Relaxed structures from a DFT study of the CsCl-type IrAl(110) / C11b WSi2(110) junction

They can include metastable forms and reference structures, such as a clean host or a free molecule. Learned potentials proposed many of the starting structures, and made any amorphous part.

The stack (54 Al, 54 Ir, 80 Si and 40 W atoms), relaxed in r2SCAN under constraints:
228
Lattice="9.005 0 0 0.5536 15.6125 0 0 0 33" pbc="T T F"
Al 4.503 0 6.5
Ir 6.984 0.71 6.5
Al 0.46 1.419 6.5
Ir 2.941 2.129 6.5
Al 5.422 2.839 6.5
Ir 7.903 3.548 6.5
Al 1.379 4.258 6.5
Ir 3.86 4.968 6.5
Al 6.341 5.677 6.5
Ir 8.822 6.387 6.5
Al 2.298 7.097 6.5
Ir 4.779 7.806 6.5
Al 7.26 8.516 6.5
Ir 0.736 9.226 6.5
Al 3.218 9.935 6.5
Ir 5.699 10.645 6.5
Al 8.18 11.355 6.5
Ir 1.656 12.064 6.5
Al 4.137 12.774 6.5
Ir 6.618 13.483 6.5
Al 9.099 14.193 6.5
Ir 2.575 14.903 6.5
Ir 0 0 8.611
Al 2.481 0.71 8.611
Ir 4.962 1.419 8.611
Al 7.443 2.129 8.611
Ir 0.919 2.839 8.611
Al 3.4 3.548 8.611
Ir 5.881 4.258 8.611
Al 8.363 4.968 8.611
Ir 1.839 5.677 8.611
Al 4.32 6.387 8.611
Ir 6.801 7.097 8.611
Al 0.277 7.806 8.611
Ir 2.758 8.516 8.611
Al 5.239 9.226 8.611
Ir 7.72 9.935 8.611
Al 1.196 10.645 8.611
Ir 3.677 11.355 8.611
Al 6.158 12.064 8.611
Ir 8.639 12.774 8.611
Al 2.115 13.483 8.611
Ir 4.596 14.193 8.611
Al 7.078 14.903 8.611
Al 4.515 0 10.691
Ir 7.014 0.71 10.708
Al 0.482 1.433 10.709
Ir 2.959 2.149 10.726
Al 5.447 2.846 10.698
Ir 7.918 3.55 10.739
Al 1.402 4.289 10.737
Ir 3.891 4.976 10.734
Al 6.352 5.685 10.717
Ir 8.836 6.384 10.726
Al 2.309 7.083 10.694
Ir 4.779 7.811 10.725
Al 7.238 8.52 10.682
Ir 0.701 9.222 10.714
Al 3.193 9.912 10.729
Ir 5.653 10.644 10.714
Al 8.164 11.342 10.691
Ir 1.651 12.041 10.728
Al 4.117 12.755 10.716
Ir 6.621 13.475 10.708
Al 9.119 14.183 10.697
Ir 2.586 14.901 10.704
Al 2.524 0.724 12.807
Ir 5.015 1.419 12.785
Ir 0.919 2.885 12.834
Ir 5.917 4.243 12.828
Ir 6.871 7.112 12.791
Al 0.323 7.791 12.835
Ir 2.758 8.466 12.794
Ir 7.66 9.934 12.783
Al 6.096 12.018 12.806
Ir 8.64 12.74 12.77
Ir 4.596 14.195 12.766
Al 7.121 14.922 12.769
Ir 0.629 15.605 12.786
Al 7.486 2.107 12.894
Al 3.43 3.635 12.852
Al 8.431 4.969 12.889
Ir 1.912 5.727 12.871
Al 1.141 10.522 12.911
Ir 3.611 11.31 12.857
Al 2.114 13.438 12.87
Al 4.38 6.469 12.95
Al 5.21 9.2 12.954
Al 6.612 5.667 14.729
Ir 6.628 13.497 14.749
Ir 2.911 2.219 14.805
Al 4.598 0.097 14.936
Ir 7.15 0.524 14.932
Al 0.524 1.424 14.926
Al 1.375 4.428 14.924
Al 7.815 8.465 14.884
Al 3.145 9.633 14.924
Al 8.084 11.27 14.88
Al 4.048 12.815 14.896
Al 9.207 14.075 14.885
Ir 2.717 14.95 14.927
Al 5.296 2.814 14.971
Ir 1.499 11.869 15.001
Ir 4.006 5.048 15.051
Ir 5.589 10.792 15.073
Ir 7.7 3.393 15.168
Ir 1.135 7.354 15.227
Ir 5.321 7.817 15.206
Si 1.902 2.83 17.021
Si 8.736 6.705 17.049
Si 4.203 6.755 17.104
Si 2.242 10.754 17.132
Si 1.755 0.326 17.152
Si 6.285 0.347 17.175
Si 8.768 4.224 17.184
W 6.46 5.497 17.241
Si 2.172 8.188 17.178
Si 6.643 8.157 17.213
W 8.96 9.428 17.203
Si 6.73 10.652 17.203
Si 9.063 12.042 17.192
W 6.792 13.31 17.212
Si 4.517 14.611 17.235
Si 6.378 2.846 17.264
Si 4.115 4.097 17.274
W 1.971 5.445 17.281
W 4.403 9.416 17.331
Si 4.484 11.93 17.256
W 2.296 13.345 17.316
W 4.092 1.596 17.36
W 8.555 1.602 17.38
Si 9.093 14.688 17.404
Si 0.983 8.748 19.446
Si 0.717 0.978 19.518
Si 5.209 0.953 19.531
Si 2.987 2.251 19.496
Si 7.508 2.261 19.539
W 0.79 3.57 19.536
W 5.298 3.556 19.539
Si 3.078 4.858 19.494
Si 7.587 4.852 19.464
Si 5.38 6.149 19.46
Si 0.902 6.169 19.458
W 3.185 7.457 19.51
W 7.697 7.452 19.473
Si 5.482 8.741 19.498
Si 3.284 10.049 19.501
Si 7.821 10.041 19.466
W 1.079 11.358 19.496
W 5.604 11.36 19.498
Si 3.377 12.667 19.503
Si 7.88 12.664 19.503
Si 1.2 13.962 19.532
Si 5.687 13.961 19.494
W 3.477 15.266 19.534
W 7.96 15.256 19.554
Si 1.823 0.302 21.786
Si 6.319 0.299 21.799
W 4.106 1.605 21.797
W 8.61 1.598 21.8
Si 1.896 2.912 21.779
Si 6.399 2.911 21.787
Si 4.206 4.208 21.772
Si 8.713 4.208 21.758
W 1.995 5.511 21.786
W 6.5 5.512 21.781
Si 4.288 6.811 21.77
Si 8.788 6.807 21.759
Si 2.096 8.103 21.757
Si 6.607 8.101 21.756
W 4.393 9.413 21.779
W 8.894 9.407 21.776
Si 2.176 10.709 21.771
Si 6.685 10.707 21.768
Si 4.495 12.007 21.771
Si 8.992 12.002 21.766
W 2.28 13.307 21.791
W 6.78 13.307 21.794
Si 4.57 14.616 21.771
Si 9.07 14.612 21.782
Si 0.702 0.956 24.05
Si 5.205 0.956 24.05
Si 3.02 2.249 24.05
Si 7.523 2.249 24.05
W 0.805 3.554 24.05
W 5.307 3.554 24.05
Si 3.092 4.859 24.05
Si 7.595 4.859 24.05
Si 0.907 6.153 24.05
Si 5.41 6.153 24.05
W 3.195 7.457 24.05
W 7.697 7.457 24.05
Si 0.979 8.762 24.05
Si 5.482 8.762 24.05
Si 3.297 10.056 24.05
Si 7.8 10.056 24.05
W 1.082 11.36 24.05
W 5.584 11.36 24.05
Si 3.369 12.665 24.05
Si 7.871 12.665 24.05
Si 1.184 13.959 24.05
Si 5.687 13.959 24.05
W 3.471 15.263 24.05
W 7.974 15.263 24.05
Si 1.825 0.298 26.326
Si 6.328 0.298 26.326
W 4.113 1.603 26.326
W 8.615 1.603 26.326
Si 1.897 2.907 26.326
Si 6.4 2.907 26.326
Si 4.215 4.201 26.326
Si 8.718 4.201 26.326
W 2 5.506 26.326
W 6.502 5.506 26.326
Si 4.287 6.81 26.326
Si 8.789 6.81 26.326
Si 2.102 8.104 26.326
Si 6.605 8.104 26.326
W 4.389 9.409 26.326
W 8.892 9.409 26.326
Si 2.174 10.713 26.326
Si 6.677 10.713 26.326
Si 4.492 12.007 26.326
Si 8.994 12.007 26.326
W 2.277 13.312 26.326
W 6.779 13.312 26.326
Si 4.564 14.616 26.326
Si 9.066 14.616 26.326

The stack (54 Al, 54 Ir, 80 Si and 40 W atoms), relaxed in r2SCAN under constraints:
228
Lattice="9.005 0 0 0.5536 15.6125 0 0 0 33" pbc="T T F"
Al 4.503 0 6.5
Ir 6.984 0.71 6.5
Al 0.46 1.419 6.5
Ir 2.941 2.129 6.5
Al 5.422 2.839 6.5
Ir 7.903 3.548 6.5
Al 1.379 4.258 6.5
Ir 3.86 4.968 6.5
Al 6.341 5.677 6.5
Ir 8.822 6.387 6.5
Al 2.298 7.097 6.5
Ir 4.779 7.806 6.5
Al 7.26 8.516 6.5
Ir 0.736 9.226 6.5
Al 3.218 9.935 6.5
Ir 5.699 10.645 6.5
Al 8.18 11.355 6.5
Ir 1.656 12.064 6.5
Al 4.137 12.774 6.5
Ir 6.618 13.483 6.5
Al 9.099 14.193 6.5
Ir 2.575 14.903 6.5
Ir 0 0 8.611
Al 2.481 0.71 8.611
Ir 4.962 1.419 8.611
Al 7.443 2.129 8.611
Ir 0.919 2.839 8.611
Al 3.4 3.548 8.611
Ir 5.881 4.258 8.611
Al 8.363 4.968 8.611
Ir 1.839 5.677 8.611
Al 4.32 6.387 8.611
Ir 6.801 7.097 8.611
Al 0.277 7.806 8.611
Ir 2.758 8.516 8.611
Al 5.239 9.226 8.611
Ir 7.72 9.935 8.611
Al 1.196 10.645 8.611
Ir 3.677 11.355 8.611
Al 6.158 12.064 8.611
Ir 8.639 12.774 8.611
Al 2.115 13.483 8.611
Ir 4.596 14.193 8.611
Al 7.078 14.903 8.611
Al 4.506 0.01 10.691
Ir 6.998 0.715 10.713
Al 0.464 1.437 10.712
Ir 2.945 2.142 10.727
Al 5.429 2.847 10.702
Ir 7.892 3.552 10.741
Al 1.382 4.277 10.721
Ir 3.895 4.965 10.72
Al 6.34 5.684 10.726
Ir 8.813 6.395 10.732
Al 2.298 7.084 10.7
Ir 4.778 7.804 10.724
Al 7.248 8.514 10.706
Ir 0.703 9.214 10.718
Al 3.204 9.912 10.716
Ir 5.677 10.639 10.713
Al 8.169 11.345 10.686
Ir 1.659 12.063 10.697
Al 4.131 12.767 10.703
Ir 6.613 13.482 10.704
Al 9.109 14.195 10.696
Ir 2.578 14.912 10.708
Ir 8.646 12.762 12.749
Ir 0.042 0.002 12.805
Al 2.488 0.721 12.835
Ir 4.979 1.421 12.799
Ir 0.87 2.865 12.825
Al 3.383 3.616 12.85
Ir 5.865 4.241 12.843
Ir 1.84 5.66 12.782
Ir 6.831 7.113 12.824
Ir 2.741 8.498 12.764
Ir 7.67 9.958 12.793
Al 1.186 10.65 12.776
Ir 3.654 11.347 12.803
Al 6.129 12.013 12.816
Al 2.133 13.499 12.835
Ir 4.603 14.214 12.773
Al 7.105 14.915 12.772
Al 7.442 2.119 12.917
Al 8.376 4.956 12.903
Al 4.295 6.452 12.931
Al 5.208 9.202 12.923
Al 0.317 7.648 13.036
Ir 2.796 2.218 14.827
Al 6.514 5.67 14.759
Ir 0.769 9.281 14.796
Ir 6.638 13.458 14.764
Al 4.552 0.075 14.933
Ir 7.062 0.496 14.945
Al 1.314 4.442 14.916
Al 7.418 8.559 14.944
Al 3.223 9.73 14.884
Ir 1.638 12.064 14.895
Al 4.116 12.833 14.892
Al 9.18 14.094 14.895
Al 0.412 1.452 14.953
Al 5.158 2.827 14.978
Al 8.131 11.285 14.959
Ir 2.711 14.942 15.02
Ir 3.875 5.041 15.061
Ir 5.541 10.755 15.092
Ir 7.524 3.368 15.229
Ir 5.07 7.762 15.191
Si 1.72 8.009 16.659
Si 1.901 10.586 17.031
Si 1.677 2.79 17.052
Si 3.889 6.774 17.144
Si 1.49 0.25 17.215
Si 6.056 0.281 17.159
Si 8.555 4.252 17.186
W 6.474 13.181 17.246
Si 4.238 14.532 17.245
Si 6.149 2.79 17.307
Si 3.893 4.068 17.279
W 1.748 5.433 17.331
W 6.217 5.461 17.265
Si 8.538 6.753 17.301
Si 6.351 8.078 17.278
Si 6.438 10.551 17.292
Si 4.169 11.855 17.349
W 1.962 13.258 17.325
W 3.856 1.523 17.361
W 8.336 1.564 17.399
W 8.609 9.323 17.369
W 4.137 9.36 17.376
Si 8.747 11.957 17.377
Si 8.798 14.633 17.377
Si 2.736 2.191 19.512
Si 2.818 4.797 19.516
Si 7.327 4.793 19.498
Si 0.651 6.116 19.531
Si 5.114 6.09 19.488
Si 0.738 8.681 19.489
Si 2.984 9.956 19.514
Si 3.073 12.585 19.548
Si 5.41 13.892 19.529
W 3.206 15.195 19.547
Si 0.452 0.916 19.554
Si 4.949 0.89 19.552
Si 7.258 2.202 19.564
W 0.533 3.508 19.567
W 5.042 3.49 19.566
W 2.933 7.384 19.609
W 7.415 7.383 19.565
Si 5.197 8.677 19.552
Si 7.523 9.977 19.574
W 0.797 11.291 19.574
W 5.312 11.299 19.57
Si 7.589 12.594 19.558
Si 0.911 13.896 19.559
W 7.69 15.192 19.573
Si 1.552 0.235 21.82
Si 6.048 0.234 21.829
W 3.837 1.535 21.83
W 8.341 1.531 21.837
Si 1.629 2.845 21.81
Si 6.13 2.845 21.819
Si 3.94 4.141 21.81
Si 8.444 4.14 21.799
W 1.724 5.435 21.837
W 6.229 5.439 21.834
Si 4.016 6.74 21.798
Si 8.519 6.737 21.809
Si 1.822 8.037 21.813
Si 6.324 8.033 21.823
W 8.618 9.337 21.837
W 4.117 9.352 21.835
Si 1.902 10.638 21.826
Si 6.403 10.641 21.83
Si 4.21 11.941 21.814
Si 8.715 11.936 21.812
W 2.002 13.247 21.834
W 6.501 13.246 21.841
Si 4.294 14.549 21.809
Si 8.793 14.549 21.818
Si 0.428 0.889 24.095
Si 4.93 0.889 24.095
Si 2.746 2.183 24.095
Si 7.248 2.183 24.095
W 0.53 3.487 24.095
W 5.033 3.487 24.095
Si 2.817 4.792 24.095
Si 7.32 4.792 24.095
Si 0.633 6.086 24.095
Si 5.135 6.086 24.095
W 2.92 7.39 24.095
W 7.422 7.39 24.095
Si 0.705 8.695 24.095
Si 5.207 8.695 24.095
Si 3.022 9.989 24.095
Si 7.525 9.989 24.095
W 0.807 11.294 24.095
W 5.31 11.294 24.095
Si 3.094 12.598 24.095
Si 7.597 12.598 24.095
Si 0.91 13.892 24.095
Si 5.412 13.892 24.095
W 3.197 15.197 24.095
W 7.699 15.197 24.095
Si 1.551 0.231 26.371
Si 6.053 0.231 26.371
W 3.838 1.536 26.371
W 8.34 1.536 26.371
Si 1.623 2.84 26.371
Si 6.125 2.84 26.371
Si 3.94 4.134 26.371
Si 8.443 4.134 26.371
W 1.725 5.439 26.371
W 6.228 5.439 26.371
Si 4.012 6.743 26.371
Si 8.515 6.743 26.371
Si 1.828 8.037 26.371
Si 6.33 8.037 26.371
W 4.115 9.342 26.371
W 8.617 9.342 26.371
Si 1.899 10.647 26.371
Si 6.402 10.647 26.371
Si 4.217 11.94 26.371
Si 8.72 11.94 26.371
W 2.002 13.245 26.371
W 6.504 13.245 26.371
Si 4.289 14.55 26.371
Si 8.792 14.55 26.371

The stack (55 Al, 55 Ir, 78 Si and 39 W atoms), relaxed in r2SCAN under constraints:
227
Lattice="9.005 0 0 0.5536 15.6125 0 0 0 33" pbc="T T F"
Al 4.503 0 6.5
Ir 6.984 0.71 6.5
Al 0.46 1.419 6.5
Ir 2.941 2.129 6.5
Al 5.422 2.839 6.5
Ir 7.903 3.548 6.5
Al 1.379 4.258 6.5
Ir 3.86 4.968 6.5
Al 6.341 5.677 6.5
Ir 8.822 6.387 6.5
Al 2.298 7.097 6.5
Ir 4.779 7.806 6.5
Al 7.26 8.516 6.5
Ir 0.736 9.226 6.5
Al 3.218 9.935 6.5
Ir 5.699 10.645 6.5
Al 8.18 11.355 6.5
Ir 1.656 12.064 6.5
Al 4.137 12.774 6.5
Ir 6.618 13.483 6.5
Al 9.099 14.193 6.5
Ir 2.575 14.903 6.5
Ir 0 0 8.611
Al 2.481 0.71 8.611
Ir 4.962 1.419 8.611
Al 7.443 2.129 8.611
Ir 0.919 2.839 8.611
Al 3.4 3.548 8.611
Ir 5.881 4.258 8.611
Al 8.363 4.968 8.611
Ir 1.839 5.677 8.611
Al 4.32 6.387 8.611
Ir 6.801 7.097 8.611
Al 0.277 7.806 8.611
Ir 2.758 8.516 8.611
Al 5.239 9.226 8.611
Ir 7.72 9.935 8.611
Al 1.196 10.645 8.611
Ir 3.677 11.355 8.611
Al 6.158 12.064 8.611
Ir 8.639 12.774 8.611
Al 2.115 13.483 8.611
Ir 4.596 14.193 8.611
Al 7.078 14.903 8.611
Ir 6.972 0.699 10.722
Al 0.454 1.42 10.697
Ir 2.923 2.124 10.712
Al 5.418 2.821 10.699
Ir 7.907 3.541 10.719
Al 1.375 4.264 10.702
Ir 3.871 4.964 10.714
Al 6.355 5.677 10.701
Ir 8.829 6.394 10.711
Al 2.312 7.1 10.697
Ir 4.799 7.807 10.726
Al 7.266 8.523 10.707
Ir 0.748 9.238 10.722
Al 3.233 9.944 10.713
Ir 5.691 10.645 10.742
Al 8.171 11.356 10.694
Ir 1.661 12.07 10.721
Al 4.141 12.774 10.731
Ir 6.607 13.475 10.726
Al 9.098 14.185 10.691
Ir 2.585 14.9 10.727
Al 5.049 15.595 10.712
Ir 4.93 1.4 12.816
Al 7.427 2.106 12.831
Ir 0.891 2.835 12.826
Al 3.375 3.511 12.788
Ir 5.892 4.228 12.779
Ir 1.843 5.688 12.771
Al 4.358 6.415 12.832
Ir 6.85 7.094 12.799
Al 0.312 7.844 12.818
Ir 2.803 8.51 12.817
Ir 7.697 9.966 12.81
Al 1.199 10.691 12.824
Ir 3.671 11.356 12.848
Ir 8.627 12.771 12.791
Al 7.059 14.851 12.829
Ir 0.577 15.593 12.778
Al 2.488 0.722 12.869
Al 8.365 4.951 12.87
Al 5.248 9.198 12.938
Al 6.13 12.031 12.909
Al 2.142 13.516 12.855
Ir 4.606 14.192 12.861
Ir 7.034 0.594 14.813
Ir 3.847 4.93 14.769
Ir 0.709 9.371 14.833
Al 0.455 1.358 14.907
Al 5.373 2.76 14.918
Al 1.301 4.351 14.912
Al 6.448 5.557 14.892
Ir 8.939 6.488 14.908
Al 7.321 8.573 14.916
Ir 1.672 12.135 14.917
Al 9.125 14.181 14.873
Ir 2.881 2.222 15.004
Al 2.4 7.206 14.979
Al 3.126 9.942 14.983
Al 8.103 11.4 14.98
Al 4.166 12.769 15.031
Ir 6.611 13.467 15.008
Ir 2.731 14.933 15.022
Ir 7.77 3.393 15.064
Ir 5.007 7.57 15.106
Ir 5.552 10.563 15.076
Al 4.551 0.035 15.182
Si 8.642 7.725 17.077
Si 1.918 14.184 17.092
Si 8.867 15.559 17.101
Si 4.021 2.486 17.197
Si 8.563 2.485 17.233
Si 6.351 3.868 17.248
W 4.114 5.168 17.242
Si 4.289 10.278 17.228
Si 8.656 10.266 17.19
Si 1.917 11.479 17.24
W 8.819 12.915 17.234
W 1.708 1.14 17.309
W 6.242 1.299 17.324
Si 1.795 3.697 17.31
W 8.629 5.082 17.312
Si 1.818 6.386 17.339
Si 6.396 6.502 17.349
Si 4.118 7.8 17.294
Si 6.592 14.32 17.26
W 1.916 8.981 17.364
W 6.419 8.966 17.379
Si 7.722 13.522 19.433
Si 3.314 13.552 19.407
Si 2.805 0.512 19.484
Si 7.302 0.535 19.491
Si 0.6 1.802 19.506
Si 5.079 1.816 19.486
W 2.903 3.152 19.522
W 7.395 3.156 19.533
Si 0.675 4.441 19.526
Si 5.18 4.453 19.519
Si 2.986 5.748 19.532
Si 7.507 5.751 19.53
Si 3.058 8.362 19.546
Si 7.57 8.36 19.52
Si 0.823 9.648 19.505
Si 5.383 9.713 19.493
W 3.156 10.975 19.478
Si 0.916 12.25 19.475
Si 5.434 12.287 19.516
W 1.07 14.809 19.491
W 0.771 7.041 19.559
W 5.26 7.04 19.56
W 7.643 10.958 19.57
W 5.56 14.854 19.568
Si 2.146 14.199 21.735
W 1.692 1.192 21.791
W 6.195 1.191 21.793
Si 3.981 2.488 21.784
Si 8.48 2.487 21.785
Si 1.789 3.788 21.793
Si 6.29 3.786 21.783
W 4.076 5.091 21.808
W 8.581 5.091 21.807
Si 1.866 6.407 21.786
Si 6.368 6.4 21.791
Si 4.176 7.704 21.8
Si 8.677 7.706 21.801
W 1.965 9.017 21.798
W 6.457 8.995 21.805
Si 4.254 10.316 21.776
Si 8.743 10.316 21.767
Si 2.058 11.614 21.772
Si 6.558 11.608 21.78
W 4.346 12.9 21.809
W 8.858 12.909 21.8
Si 6.642 14.2 21.755
Si 4.445 15.496 21.794
Si 8.96 15.49 21.776
Si 2.777 0.548 24.061
Si 7.28 0.548 24.061
Si 0.592 1.842 24.061
Si 5.095 1.842 24.061
W 2.88 3.146 24.061
W 7.382 3.146 24.061
Si 0.664 4.451 24.061
Si 5.167 4.451 24.061
Si 2.982 5.745 24.061
Si 7.485 5.745 24.061
W 0.767 7.05 24.061
W 5.269 7.05 24.061
Si 3.054 8.354 24.061
Si 7.556 8.354 24.061
Si 0.869 9.648 24.061
Si 5.372 9.648 24.061
W 3.156 10.953 24.061
W 7.659 10.953 24.061
Si 0.941 12.257 24.061
Si 5.444 12.257 24.061
Si 3.259 13.551 24.061
Si 7.761 13.551 24.061
W 1.044 14.856 24.061
W 5.546 14.856 24.061
W 1.685 1.195 26.337
W 6.187 1.195 26.337
Si 3.972 2.5 26.337
Si 8.474 2.5 26.337
Si 1.787 3.793 26.337
Si 6.29 3.793 26.337
W 4.074 5.098 26.337
W 8.577 5.098 26.337
Si 1.859 6.403 26.337
Si 6.362 6.403 26.337
Si 4.177 7.697 26.337
Si 8.679 7.697 26.337
W 1.962 9.001 26.337
W 6.464 9.001 26.337
Si 4.249 10.306 26.337
Si 8.751 10.306 26.337
Si 2.064 11.6 26.337
Si 6.567 11.6 26.337
W 4.351 12.904 26.337
W 8.854 12.904 26.337
Si 2.136 14.209 26.337
Si 6.638 14.209 26.337
Si 4.454 15.503 26.337
Si 8.956 15.503 26.337

One of the parted halves (55 Al and 55 Ir atoms), relaxed in r2SCAN with the first 44 atoms held:
110
Lattice="9.005 0 0 0.5536 15.6125 0 0 0 33" pbc="T T F"
Al 4.503 0 6.5
Ir 6.984 0.71 6.5
Al 0.46 1.419 6.5
Ir 2.941 2.129 6.5
Al 5.422 2.839 6.5
Ir 7.903 3.548 6.5
Al 1.379 4.258 6.5
Ir 3.86 4.968 6.5
Al 6.341 5.677 6.5
Ir 8.822 6.387 6.5
Al 2.298 7.097 6.5
Ir 4.779 7.806 6.5
Al 7.26 8.516 6.5
Ir 0.736 9.226 6.5
Al 3.218 9.935 6.5
Ir 5.699 10.645 6.5
Al 8.18 11.355 6.5
Ir 1.656 12.064 6.5
Al 4.137 12.774 6.5
Ir 6.618 13.483 6.5
Al 9.099 14.193 6.5
Ir 2.575 14.903 6.5
Ir 0 0 8.611
Al 2.481 0.71 8.611
Ir 4.962 1.419 8.611
Al 7.443 2.129 8.611
Ir 0.919 2.839 8.611
Al 3.4 3.548 8.611
Ir 5.881 4.258 8.611
Al 8.363 4.968 8.611
Ir 1.839 5.677 8.611
Al 4.32 6.387 8.611
Ir 6.801 7.097 8.611
Al 0.277 7.806 8.611
Ir 2.758 8.516 8.611
Al 5.239 9.226 8.611
Ir 7.72 9.935 8.611
Al 1.196 10.645 8.611
Ir 3.677 11.355 8.611
Al 6.158 12.064 8.611
Ir 8.639 12.774 8.611
Al 2.115 13.483 8.611
Ir 4.596 14.193 8.611
Al 7.078 14.903 8.611
Al 4.502 0 10.715
Ir 6.983 0.71 10.709
Al 0.459 1.419 10.715
Ir 2.94 2.129 10.709
Al 5.422 2.839 10.715
Ir 7.903 3.548 10.709
Al 1.379 4.258 10.715
Ir 3.86 4.968 10.709
Al 6.341 5.677 10.715
Ir 8.822 6.387 10.709
Al 2.298 7.097 10.715
Ir 4.779 7.807 10.709
Al 7.26 8.516 10.715
Ir 0.736 9.226 10.709
Al 3.217 9.935 10.715
Ir 5.698 10.645 10.709
Al 8.179 11.355 10.715
Ir 1.656 12.064 10.709
Al 4.137 12.774 10.715
Ir 6.618 13.484 10.709
Al 9.099 14.193 10.715
Ir 2.575 14.903 10.709
Ir 0 0 12.774
Ir 4.962 1.419 12.774
Ir 0.919 2.839 12.774
Ir 5.881 4.258 12.774
Ir 1.838 5.677 12.773
Ir 6.8 7.097 12.774
Ir 2.758 8.516 12.774
Ir 7.72 9.935 12.774
Ir 3.677 11.355 12.774
Ir 8.639 12.774 12.774
Ir 4.596 14.193 12.774
Al 2.481 0.71 12.856
Al 7.443 2.129 12.856
Al 3.4 3.548 12.856
Al 8.362 4.968 12.856
Al 4.319 6.387 12.856
Al 0.276 7.806 12.856
Al 5.239 9.226 12.857
Al 1.196 10.645 12.856
Al 6.158 12.064 12.857
Al 2.115 13.484 12.856
Al 7.077 14.903 12.856
Ir 6.984 0.71 14.836
Ir 2.941 2.129 14.835
Ir 7.903 3.548 14.836
Ir 3.86 4.968 14.835
Ir 8.822 6.387 14.836
Ir 4.779 7.806 14.836
Ir 0.736 9.226 14.836
Ir 5.699 10.645 14.837
Ir 1.656 12.065 14.836
Ir 6.618 13.483 14.836
Ir 2.575 14.903 14.836
Al 4.502 0 15.049
Al 0.46 1.419 15.048
Al 5.422 2.839 15.048
Al 1.379 4.258 15.048
Al 6.341 5.677 15.048
Al 2.298 7.097 15.048
Al 7.26 8.516 15.049
Al 3.217 9.935 15.049
Al 8.18 11.355 15.049
Al 4.137 12.774 15.049
Al 9.099 14.194 15.049

One of the parted halves (80 Si and 40 W atoms), relaxed in r2SCAN with the first 48 atoms held:
120
Lattice="9.005 0 0 0.5536 15.6125 0 0 0 33" pbc="T T F"
Si 0.55 1.128 24.122
Si 5.052 1.128 24.122
Si 2.868 2.422 24.122
Si 7.37 2.422 24.122
W 0.652 3.727 24.122
W 5.155 3.727 24.122
Si 2.94 5.031 24.122
Si 7.442 5.031 24.122
Si 0.755 6.325 24.122
Si 5.257 6.325 24.122
W 3.042 7.63 24.122
W 7.545 7.63 24.122
Si 0.827 8.934 24.122
Si 5.329 8.934 24.122
Si 3.145 10.228 24.122
Si 7.647 10.228 24.122
W 0.929 11.533 24.122
W 5.432 11.533 24.122
Si 3.216 12.838 24.122
Si 7.719 12.838 24.122
Si 1.032 14.131 24.122
Si 5.534 14.131 24.122
W 3.319 15.436 24.122
W 7.821 15.436 24.122
Si 1.673 0.471 26.398
Si 6.175 0.471 26.398
W 3.96 1.775 26.398
W 8.463 1.775 26.398
Si 1.745 3.08 26.398
Si 6.247 3.08 26.398
Si 4.063 4.374 26.398
Si 8.565 4.374 26.398
W 1.847 5.678 26.398
W 6.35 5.678 26.398
Si 4.134 6.983 26.398
Si 8.637 6.983 26.398
Si 1.95 8.277 26.398
Si 6.452 8.277 26.398
W 4.237 9.581 26.398
W 8.739 9.581 26.398
Si 2.022 10.886 26.398
Si 6.524 10.886 26.398
Si 4.339 12.18 26.398
Si 8.842 12.18 26.398
W 2.124 13.485 26.398
W 6.627 13.485 26.398
Si 4.411 14.789 26.398
Si 8.914 14.789 26.398
Si 1.717 0.46 17.257
Si 6.219 0.461 17.255
Si 1.707 3.086 17.257
Si 6.209 3.086 17.255
Si 4.106 4.364 17.256
Si 8.609 4.363 17.257
Si 4.095 6.989 17.256
Si 8.598 6.99 17.256
Si 1.992 8.266 17.257
Si 6.495 8.267 17.255
Si 1.982 10.892 17.255
Si 6.484 10.892 17.256
Si 4.382 12.17 17.256
Si 8.885 12.17 17.255
Si 4.373 14.795 17.257
Si 8.875 14.795 17.256
W 3.963 1.772 17.41
W 8.466 1.773 17.411
W 1.85 5.676 17.41
W 6.352 5.676 17.41
W 4.237 9.579 17.409
W 8.74 9.58 17.41
W 2.127 13.483 17.41
W 6.628 13.482 17.409
Si 0.554 1.125 19.553
Si 5.056 1.125 19.552
Si 2.869 2.421 19.553
Si 7.371 2.421 19.553
W 0.655 3.725 19.604
W 5.158 3.725 19.604
Si 2.943 5.028 19.553
Si 7.445 5.029 19.552
Si 0.756 6.325 19.552
Si 5.258 6.325 19.552
W 3.044 7.628 19.604
W 7.546 7.628 19.603
Si 0.829 8.931 19.552
Si 5.332 8.932 19.552
Si 3.145 10.227 19.552
Si 7.648 10.228 19.553
W 0.931 11.531 19.604
W 5.433 11.531 19.604
Si 3.22 12.835 19.553
Si 7.722 12.834 19.552
Si 1.033 14.131 19.552
Si 5.535 14.131 19.552
W 3.321 15.434 19.605
W 7.824 15.434 19.603
Si 1.667 0.473 21.844
Si 6.169 0.473 21.844
Si 1.753 3.075 21.845
Si 6.256 3.075 21.844
Si 4.056 4.376 21.844
Si 8.559 4.376 21.845
Si 4.143 6.979 21.844
Si 8.645 6.979 21.844
Si 1.944 8.28 21.844
Si 6.446 8.279 21.844
Si 2.03 10.882 21.845
Si 6.532 10.882 21.844
Si 4.333 12.182 21.844
Si 8.836 12.182 21.844
Si 4.42 14.784 21.845
Si 8.922 14.785 21.844
W 3.961 1.774 21.861
W 8.464 1.774 21.861
W 1.848 5.678 21.861
W 6.351 5.677 21.861
W 4.238 9.581 21.861
W 8.74 9.581 21.861
W 2.125 13.484 21.861
W 6.628 13.483 21.86
